Relaxed structures: I-42d ZnSnAs2(110) on P21/c Ca3WO6(10-1)

2 cells of ZnSnAs2(110) on 2 of Ca3WO6(10-1), with [1-10] along [101]; the film is strained by −0.7% and −3.7% in the plane and +1.3% along its normal. The learned potential PET-MAD placed the film on the substrate, for up to three pairs of terminations. DFT then relaxed up to 6 Å on each side of the interface, with the rest of the substrate held and the rest of the film rigid, and the same atoms of each slab alone.

The interface (44 As, 42 Ca, 84 O, 22 Sn, 14 W and 22 Zn atoms), relaxed in r2SCAN+rVV10:
228
Lattice="0 7.9672 0 -11.6228 0 0 0 0 56" pbc="T T F"
O -9.255 0.065 7.303
O -3.443 0.065 7.303
O -9.847 3.937 7.521
O -4.035 3.937 7.521
O -6.104 5.626 7.487
O -0.293 5.626 7.487
O -6.162 2.254 7.901
O -0.35 2.254 7.901
Ca -8.479 6.053 7.945
Ca -2.667 6.053 7.945
Ca -11.289 7.88 7.972
Ca -5.477 7.88 7.972
Ca -8.521 1.992 8.055
Ca -2.709 1.992 8.055
W -11.513 4.008 8.294
W -5.702 4.008 8.294
O -7.478 4.223 9.113
O -1.666 4.223 9.113
O -7.455 7.486 9.541
O -1.643 7.486 9.541
O -10.825 4.117 9.989
O -5.013 4.117 9.989
O -10.232 7.255 10.003
O -4.42 7.255 10.003
O -9.079 1.683 10.286
O -3.268 1.683 10.286
Ca -6.148 5.964 10.928
Ca -0.337 5.964 10.928
W -8.692 7.864 10.93
W -2.881 7.864 10.93
Ca -8.718 3.92 10.953
Ca -2.907 3.92 10.953
Ca -11.239 1.937 11.232
Ca -5.428 1.937 11.232
O -8.39 6.092 11.634
O -2.578 6.092 11.634
O -7.125 0.532 11.945
O -1.314 0.532 11.945
O -6.86 3.485 12.2
O -1.048 3.485 12.2
O -9.733 0.329 12.546
O -3.922 0.329 12.546
O -10.019 3.344 12.817
O -4.208 3.344 12.817
O -11.312 5.707 13.095
O -5.5 5.707 13.095
Ca -8.369 1.875 13.642
Ca -2.558 1.875 13.642
W -5.811 3.916 13.734
W 0 3.916 13.734
Ca -5.811 7.899 13.734
Ca 0 7.899 13.734
Ca -9.065 5.956 13.826
Ca -3.253 5.956 13.826
O -6.122 2.125 14.373
O -0.311 2.125 14.373
O -7.415 4.488 14.652
O -1.604 4.488 14.652
O -7.701 7.502 14.923
O -1.89 7.502 14.923
O -10.607 4.33 15.305
O -4.796 4.33 15.305
O -10.321 7.344 15.576
O -4.51 7.344 15.576
O -9.028 1.74 15.854
O -3.217 1.74 15.854
Ca -6.159 5.876 16.401
Ca -0.348 5.876 16.401
Ca -8.717 3.933 16.493
Ca -2.906 3.933 16.493
W -8.717 7.916 16.493
W -2.906 7.916 16.493
Ca -11.275 1.99 16.585
Ca -5.464 1.99 16.585
O -8.406 6.125 17.132
O -2.595 6.125 17.132
O -7.113 0.521 17.41
O -1.302 0.521 17.41
O -6.827 3.536 17.682
O -1.016 3.536 17.682
O -9.733 0.363 18.064
O -3.922 0.363 18.064
O -10.019 3.378 18.335
O -4.208 3.378 18.335
O -11.312 5.741 18.613
O -5.5 5.741 18.613
Ca -8.369 1.909 19.16
Ca -2.558 1.909 19.16
W -5.811 3.95 19.252
W 0 3.95 19.252
Ca -9.065 5.99 19.344
Ca -3.253 5.99 19.344
Ca -5.811 7.933 19.252
Ca 0 7.933 19.252
O -6.122 2.159 19.891
O -0.311 2.159 19.891
O -7.415 4.522 20.169
O -1.604 4.522 20.169
O -7.701 7.536 20.441
O -1.89 7.536 20.441
O -10.556 4.42 20.776
O -4.742 4.429 20.769
O -10.372 7.458 21.118
O -4.559 7.452 21.107
O -8.996 1.766 21.436
O -3.221 1.769 21.431
Ca -0.331 5.947 21.894
Ca -6.147 5.952 21.895
Ca -8.713 3.932 21.968
Ca -2.914 3.93 21.987
W -8.705 7.907 22.049
W -2.888 7.916 22.031
Ca -11.286 1.7 22.102
Ca -5.503 1.687 22.107
O -2.622 6.09 22.546
O -8.474 6.087 22.575
O -1.31 0.43 22.927
O -6.569 3.719 22.89
O -0.759 3.687 22.924
O -7.114 0.364 22.96
O -3.878 0.307 23.617
O -9.697 0.377 23.621
O -9.709 3.8 24.197
O -3.878 3.841 24.233
O -5.855 5.787 24.243
O -0.037 5.781 24.24
W -11.53 3.903 24.529
W -5.72 3.894 24.514
O -5.831 2.054 24.636
Ca -8.167 1.75 24.78
Ca -2.381 1.67 24.801
O -0.056 2.094 24.794
Ca -8.239 5.88 24.849
Ca -2.441 5.947 24.814
Ca -5.438 7.85 25.223
Ca -11.256 7.837 25.304
O -7.092 4.01 25.784
O -1.737 7.775 25.806
O -1.287 4.113 25.86
O -7.549 7.811 25.891
As -3.972 1.803 27.383
As -9.745 1.939 27.392
As -9.872 5.715 27.353
As -4 5.915 27.393
Zn -8.232 3.916 27.587
Zn -2.47 7.867 27.608
Sn -2.456 3.833 27.662
Sn -8.358 7.753 27.758
Zn -5.109 1.876 29.507
As -6.739 3.686 29.489
Zn -10.954 5.828 29.524
As -0.902 7.685 29.469
Sn -11.089 1.863 29.61
Sn -5.282 5.803 29.636
As -6.663 0.007 29.705
As -0.9 4.003 29.723
As -3.809 1.939 31.572
As -9.613 5.941 31.566
Sn -8.141 3.825 31.682
Zn -2.329 3.831 31.693
Zn -8.109 7.834 31.672
Sn -2.302 7.81 31.665
As -9.641 1.731 31.775
As -3.816 5.718 31.783
As -0.904 3.738 33.662
As -6.715 7.722 33.662
Zn -11.039 1.842 33.762
Sn -5.213 1.844 33.768
Sn -11.024 5.828 33.768
Zn -5.228 5.825 33.762
As -6.721 3.935 33.868
As -0.91 7.918 33.868
As -9.63 1.943 35.757
As -3.818 5.927 35.757
Zn -8.134 3.831 35.861
Sn -2.308 3.837 35.857
Sn -8.119 7.821 35.857
Zn -2.323 7.815 35.861
As -3.807 1.744 35.962
As -9.618 5.728 35.962
As -6.715 3.738 37.851
As -0.904 7.722 37.851
Sn -11.024 1.844 37.958
Zn -5.228 1.842 37.951
Zn -11.039 5.825 37.951
Sn -5.213 5.828 37.958
As -0.91 3.935 38.057
As -6.721 7.918 38.057
As -3.818 1.943 39.947
As -9.63 5.927 39.947
Sn -8.119 3.837 40.047
Sn -2.308 7.821 40.047
Zn -2.323 3.831 40.051
Zn -8.134 7.815 40.051
As -9.618 1.744 40.152
As -3.807 5.728 40.152
As -0.904 3.738 42.041
As -6.715 7.722 42.041
Zn -11.039 1.842 42.141
Sn -5.213 1.844 42.147
Sn -11.024 5.828 42.147
Zn -5.228 5.825 42.141
As -6.721 3.935 42.247
As -0.91 7.918 42.247
As -9.647 1.945 44.123
As -3.835 5.928 44.123
Zn -8.153 3.834 44.205
Sn -2.308 3.846 44.225
Sn -8.12 7.83 44.225
Zn -2.341 7.817 44.205
As -3.826 1.755 44.371
As -9.637 5.739 44.371
As -6.702 3.678 46.181
As -0.89 7.662 46.181
Sn -11.054 1.824 46.344
Sn -5.243 5.808 46.344
As -0.889 3.962 46.406
As -6.701 7.945 46.406
Zn -5.123 1.84 46.499
Zn -10.934 5.824 46.499
Zn -2.727 3.774 47.944
Zn -8.539 7.758 47.944
Sn -8.541 3.906 47.978
Sn -2.729 7.89 47.978
As -9.799 1.763 48.637
As -3.987 5.747 48.637
As -4.023 1.929 48.71
As -9.834 5.913 48.71

The strained slab of I-42d ZnSnAs2(110) alone (44 As, 22 Sn and 22 Zn atoms), relaxed in r2SCAN+rVV10:
88
Lattice="0 7.9672 0 -11.6228 0 0 0 0 34.56" pbc="T T F"
As -4.036 1.745 6.502
As -9.848 5.728 6.502
As -9.817 1.936 6.595
As -4.005 5.92 6.595
Sn -2.763 3.764 7.253
Zn -8.567 3.892 7.316
Sn -8.574 7.748 7.253
Zn -2.756 7.875 7.316
Zn -5.1 1.864 8.741
Zn -10.911 5.848 8.741
As -6.721 3.697 8.835
As -0.909 7.68 8.835
Sn -11.088 1.86 8.882
Sn -5.276 5.844 8.882
As -6.705 0.032 9.023
As -0.894 4.016 9.023
As -3.827 1.943 10.871
As -9.638 5.926 10.871
Sn -8.141 3.821 11.017
Zn -2.339 3.85 11.02
Zn -8.15 7.834 11.02
Sn -2.329 7.804 11.017
As -9.668 1.741 11.086
As -3.857 5.725 11.086
As -0.912 3.744 12.987
As -6.723 7.727 12.987
Zn -11.047 1.847 13.086
Sn -5.221 1.85 13.093
Sn -11.032 5.833 13.093
Zn -5.236 5.831 13.086
As -6.729 3.94 13.193
As -0.918 7.924 13.193
As -9.638 1.948 15.082
As -3.827 5.932 15.082
Zn -8.143 3.836 15.186
Sn -2.316 3.843 15.182
Sn -8.127 7.826 15.182
Zn -2.331 7.82 15.186
As -3.815 1.75 15.287
As -9.626 5.733 15.287
As -6.723 3.744 17.176
As -0.912 7.727 17.176
Sn -11.032 1.85 17.283
Zn -5.236 1.847 17.276
Zn -11.047 5.831 17.276
Sn -5.221 5.833 17.283
As -0.918 3.94 17.382
As -6.729 7.924 17.382
As -3.827 1.948 19.272
As -9.638 5.932 19.272
Sn -8.127 3.843 19.372
Zn -2.331 3.836 19.376
Zn -8.143 7.82 19.376
Sn -2.316 7.826 19.372
As -9.626 1.75 19.477
As -3.815 5.733 19.477
As -0.912 3.744 21.366
As -6.723 7.727 21.366
Zn -11.047 1.847 21.466
Sn -5.221 1.85 21.472
Sn -11.032 5.833 21.472
Zn -5.236 5.831 21.466
As -6.729 3.94 21.572
As -0.918 7.924 21.572
As -9.655 1.95 23.448
As -3.844 5.934 23.448
Zn -8.161 3.839 23.53
Sn -2.316 3.851 23.55
Sn -8.128 7.835 23.55
Zn -2.35 7.823 23.53
As -3.834 1.76 23.696
As -9.646 5.744 23.696
As -6.71 3.684 25.506
As -0.899 7.667 25.506
Sn -11.062 1.83 25.669
As -0.898 3.967 25.73
Sn -5.251 5.813 25.669
As -6.709 7.951 25.73
Zn -5.131 1.845 25.824
Zn -10.943 5.829 25.824
Zn -2.736 3.78 27.269
Sn -8.549 3.912 27.303
Zn -8.547 7.763 27.269
Sn -2.737 7.895 27.303
As -9.807 1.768 27.962
As -4.031 1.934 28.035
As -3.996 5.752 27.962
As -9.842 5.918 28.035

The interface (44 As, 42 Ca, 84 O, 22 Sn, 14 W and 22 Zn atoms), relaxed in r2SCAN+rVV10:
228
Lattice="0 7.9672 0 -11.6228 0 0 0 0 56" pbc="T T F"
O -6.944 3.481 6.987
O -1.133 3.481 6.987
O -9.947 3.552 7.594
O -4.136 3.552 7.594
O -11.343 5.779 7.956
O -5.532 5.779 7.956
W -11.6 3.929 8.256
W -5.789 3.929 8.256
Ca -8.331 2.327 8.526
Ca -2.519 2.327 8.526
Ca -5.914 7.863 8.597
Ca -0.103 7.863 8.597
Ca -9.139 5.66 8.783
Ca -3.328 5.66 8.783
O -6.045 2.057 8.986
O -0.234 2.057 8.986
O -7.92 7.559 9.44
O -2.108 7.559 9.44
O -7.428 4.346 9.473
O -1.617 4.346 9.473
O -10.594 4.245 10.082
O -4.783 4.245 10.082
O -10.405 7.358 10.32
O -4.594 7.358 10.32
O -9.037 1.754 10.617
O -3.225 1.754 10.617
Ca -6.138 5.728 11.1
Ca -0.326 5.728 11.1
Ca -11.303 2.082 11.19
Ca -5.492 2.082 11.19
W -8.746 7.927 11.193
W -2.935 7.927 11.193
Ca -8.745 3.923 11.305
Ca -2.933 3.923 11.305
O -8.412 6.125 11.776
O -2.6 6.125 11.776
O -7.118 0.484 12.037
O -1.306 0.484 12.037
O -6.846 3.496 12.435
O -1.035 3.496 12.435
O -9.733 0.329 12.779
O -3.922 0.329 12.779
O -10.019 3.344 13.05
O -4.208 3.344 13.05
O -11.312 5.707 13.329
O -5.5 5.707 13.329
Ca -8.369 1.875 13.876
Ca -2.558 1.875 13.876
W -5.811 3.916 13.968
W 0 3.916 13.968
Ca -5.811 7.899 13.968
Ca 0 7.899 13.968
Ca -9.065 5.956 14.06
Ca -3.253 5.956 14.06
O -6.122 2.125 14.607
O -0.311 2.125 14.607
O -7.415 4.488 14.885
O -1.604 4.488 14.885
O -7.701 7.502 15.156
O -1.89 7.502 15.156
O -10.607 4.33 15.538
O -4.796 4.33 15.538
O -10.321 7.344 15.809
O -4.51 7.344 15.809
O -9.028 1.74 16.088
O -3.217 1.74 16.088
Ca -6.159 5.876 16.635
Ca -0.348 5.876 16.635
Ca -8.717 3.933 16.727
Ca -2.906 3.933 16.727
W -8.717 7.916 16.727
W -2.906 7.916 16.727
Ca -11.275 1.99 16.819
Ca -5.464 1.99 16.819
O -8.406 6.125 17.366
O -2.595 6.125 17.366
O -7.113 0.521 17.644
O -1.302 0.521 17.644
O -6.827 3.536 17.916
O -1.016 3.536 17.916
O -9.733 0.363 18.297
O -3.922 0.363 18.297
O -10.019 3.378 18.569
O -4.208 3.378 18.569
O -11.312 5.741 18.847
O -5.5 5.741 18.847
Ca -8.369 1.909 19.394
Ca -2.558 1.909 19.394
W -5.811 3.95 19.486
W 0 3.95 19.486
Ca -5.811 7.933 19.486
Ca 0 7.933 19.486
Ca -9.065 5.99 19.578
Ca -3.253 5.99 19.578
O -6.122 2.159 20.125
O -0.311 2.159 20.125
O -7.415 4.522 20.403
O -1.604 4.522 20.403
O -7.701 7.536 20.674
O -1.89 7.536 20.674
O -10.568 4.383 21.017
O -4.72 4.415 20.972
O -4.513 7.426 21.358
O -10.359 7.461 21.396
O -3.173 1.759 21.641
O -8.993 1.743 21.668
Ca -0.369 5.906 22.021
Ca -6.173 5.893 22.076
Ca -2.888 3.953 22.207
Ca -11.264 1.916 22.296
Ca -5.436 1.904 22.307
Ca -8.696 3.923 22.255
W -8.688 7.926 22.29
W -2.91 7.924 22.279
O -8.46 6.114 22.832
O -2.608 6.147 22.893
O -6.582 3.701 23.007
O -7.065 0.439 23.166
O -1.302 0.504 23.245
O -0.964 3.402 23.293
O -3.919 0.432 23.862
O -9.641 0.288 23.999
O -10.073 3.308 24.033
O -4.148 3.55 24.107
O -11.311 5.749 24.156
O -5.571 5.856 24.245
Ca -2.542 2.131 24.823
W -5.962 3.967 24.768
W -0.006 4.029 24.899
Ca -9.138 5.933 25.028
Ca -5.819 7.949 24.997
Ca -0.065 7.864 24.971
Ca -3.411 5.674 25.063
Ca -8.584 2.108 25.216
O -6.176 2.184 25.287
O -7.698 4.326 25.273
O -1.726 4.308 25.448
O -0.18 2.064 25.797
O -10.855 4.702 26.442
O -5.203 4.657 26.447
As -1.985 7.305 27.39
As -7.764 7.264 27.51
Sn -0.769 1.623 27.826
As -2.42 3.542 27.827
Zn -0.62 5.265 27.888
As -8.161 3.053 27.97
Sn -6.467 4.957 28.016
Zn -6.648 1.322 28.399
Zn -3.201 7.199 29.588
Sn -9.282 7.26 29.749
As -10.749 5.128 29.814
As -4.823 1.073 29.897
As -10.783 1.404 29.917
As -4.895 5.461 30.033
Zn -9.236 3.252 30.071
Sn -3.494 3.282 30.117
As -2.057 7.344 31.831
Sn -6.335 1.217 32.028
Zn -0.514 1.221 31.975
As -7.757 3.39 31.956
Sn -0.506 5.303 32.011
Zn -6.323 5.353 32.009
As -7.926 7.159 32.017
As -1.947 3.158 32.184
As -10.722 1.185 33.991
As -4.91 5.168 33.991
Sn -9.22 3.275 34.098
Zn -3.423 3.272 34.091
Zn -9.235 7.256 34.091
Sn -3.408 7.258 34.098
As -4.917 1.381 34.197
As -10.728 5.365 34.197
As -2.014 3.374 36.087
As -7.825 7.357 36.087
Zn -6.33 1.278 36.191
Sn -0.503 1.284 36.187
Sn -6.314 5.268 36.187
Zn -0.518 5.261 36.191
As -7.814 3.175 36.292
As -2.002 7.158 36.292
As -4.91 1.185 38.181
As -10.722 5.168 38.181
Zn -9.235 3.272 38.281
Sn -3.408 3.275 38.287
Sn -9.22 7.258 38.287
Zn -3.423 7.256 38.281
As -10.728 1.381 38.387
As -4.917 5.365 38.387
As -7.825 3.374 40.276
As -2.014 7.357 40.276
Sn -6.314 1.284 40.376
Zn -0.518 1.278 40.38
Zn -6.33 5.261 40.38
Sn -0.503 5.268 40.376
As -2.002 3.175 40.481
As -7.814 7.158 40.481
As -10.722 1.185 42.37
As -4.91 5.168 42.37
Sn -9.22 3.275 42.477
Zn -3.423 3.272 42.47
Zn -9.235 7.256 42.47
Sn -3.408 7.258 42.477
As -4.917 1.381 42.576
As -10.728 5.365 42.576
Zn -6.348 1.28 44.535
As -2.031 3.375 44.452
Zn -0.537 5.264 44.535
As -7.842 7.359 44.452
Sn -0.504 1.293 44.554
Sn -6.315 5.276 44.554
As -7.833 3.185 44.7
As -2.021 7.169 44.7
As -4.897 1.125 46.51
As -10.709 5.109 46.51
As -10.708 1.409 46.735
Sn -3.438 3.255 46.674
As -4.896 5.392 46.735
Sn -9.249 7.238 46.674
Zn -9.13 3.27 46.829
Zn -3.319 7.254 46.829
Zn -0.923 1.221 48.273
Sn -6.736 1.353 48.307
Zn -6.734 5.205 48.273
Sn -0.925 5.337 48.307
As -2.183 3.193 48.966
As -8.03 3.359 49.039
As -7.994 7.177 48.966
As -2.218 7.343 49.039
